Relaxed structures: Fm-3m Pt(100) on I-4 ZnGa2Te4(100)

18 cells of Pt(100) on 2 of ZnGa2Te4(100), with [010] along [001]; the film is strained by +1.3% and +0.1% in the plane and −1.1% along its normal. The learned potential PET-MAD placed the film on the substrate, for up to three pairs of terminations. DFT then relaxed up to 6 Å on each side of the interface, with the rest of the substrate held and the rest of the film rigid, and the same atoms of each slab alone.

The strained slab of Fm-3m Pt(100) alone (Pt108), relaxed in r2SCAN+rVV10:
108
Lattice="0 11.8225 0 -11.9549 0 0 0 0 23.04" pbc="T T F"
Pt -10.063 0.351 6.745
Pt -6.078 0.35 6.745
Pt -2.092 0.351 6.745
Pt -8.07 2.321 6.745
Pt -4.085 2.321 6.745
Pt -0.1 2.321 6.745
Pt -10.063 4.291 6.745
Pt -6.078 4.291 6.745
Pt -2.093 4.292 6.745
Pt -8.07 6.262 6.745
Pt -4.085 6.262 6.745
Pt -0.101 6.262 6.745
Pt -10.063 8.232 6.745
Pt -6.078 8.232 6.745
Pt -2.093 8.232 6.745
Pt -8.07 10.203 6.745
Pt -4.086 10.202 6.745
Pt -0.1 10.203 6.745
Pt -8.071 0.35 8.637
Pt -4.086 0.35 8.637
Pt -0.101 0.35 8.637
Pt -10.063 2.321 8.638
Pt -6.078 2.321 8.637
Pt -2.093 2.321 8.637
Pt -8.071 4.291 8.637
Pt -4.086 4.291 8.637
Pt -0.101 4.291 8.637
Pt -10.063 6.262 8.637
Pt -6.079 6.262 8.637
Pt -2.093 6.262 8.637
Pt -8.071 8.232 8.637
Pt -4.086 8.232 8.637
Pt -0.101 8.232 8.637
Pt -10.063 10.203 8.637
Pt -6.078 10.202 8.637
Pt -2.094 10.203 8.637
Pt -10.064 0.35 10.56
Pt -6.079 0.35 10.56
Pt -2.094 0.35 10.56
Pt -8.071 2.321 10.56
Pt -4.086 2.321 10.56
Pt -0.102 2.321 10.56
Pt -10.064 4.291 10.56
Pt -6.079 4.291 10.56
Pt -2.094 4.291 10.56
Pt -8.072 6.261 10.56
Pt -4.087 6.261 10.56
Pt -0.102 6.262 10.56
Pt -10.064 8.232 10.56
Pt -6.079 8.232 10.56
Pt -2.094 8.232 10.56
Pt -8.072 10.202 10.56
Pt -4.087 10.202 10.56
Pt -0.102 10.202 10.56
Pt -8.072 0.35 12.487
Pt -4.087 0.35 12.487
Pt -0.102 0.35 12.487
Pt -10.064 2.321 12.487
Pt -6.079 2.321 12.487
Pt -2.094 2.321 12.487
Pt -8.072 4.291 12.487
Pt -4.087 4.291 12.487
Pt -0.102 4.291 12.487
Pt -10.064 6.261 12.487
Pt -6.079 6.261 12.487
Pt -2.094 6.261 12.487
Pt -8.072 8.232 12.487
Pt -4.087 8.232 12.487
Pt -0.102 8.232 12.487
Pt -10.064 10.202 12.487
Pt -6.079 10.202 12.487
Pt -2.094 10.202 12.487
Pt -10.064 0.35 14.426
Pt -6.079 0.35 14.426
Pt -2.094 0.35 14.426
Pt -8.071 2.32 14.426
Pt -4.086 2.32 14.426
Pt -0.101 2.32 14.426
Pt -10.064 4.291 14.426
Pt -6.079 4.291 14.426
Pt -2.094 4.291 14.426
Pt -8.071 6.261 14.426
Pt -4.086 6.261 14.426
Pt -0.101 6.261 14.426
Pt -10.064 8.232 14.426
Pt -6.079 8.232 14.426
Pt -2.094 8.232 14.426
Pt -8.071 10.202 14.426
Pt -4.086 10.202 14.426
Pt -0.101 10.202 14.426
Pt -8.072 0.351 16.317
Pt -4.087 0.351 16.317
Pt -0.102 0.351 16.317
Pt -10.064 2.321 16.317
Pt -6.079 2.321 16.317
Pt -2.094 2.321 16.317
Pt -8.072 4.292 16.317
Pt -4.087 4.292 16.317
Pt -0.102 4.292 16.317
Pt -10.064 6.262 16.317
Pt -6.079 6.262 16.317
Pt -2.094 6.262 16.317
Pt -8.072 8.232 16.317
Pt -4.087 8.232 16.317
Pt -0.102 8.232 16.317
Pt -10.064 10.203 16.317
Pt -6.079 10.203 16.317
Pt -2.094 10.203 16.317
